Relaxed crystal structures

PON (I-4m2), relaxed in r2SCAN:
{"group": "I-4m2", "cell": {"a": 8.404, "c": 4.45}, "sites": [["P", "8g", 0.1674, 0.1674, 0], ["O", "8h", 0.2016, 0.7016, 0.25], ["N", "8i", 0.205, 0, 0.1392]]}
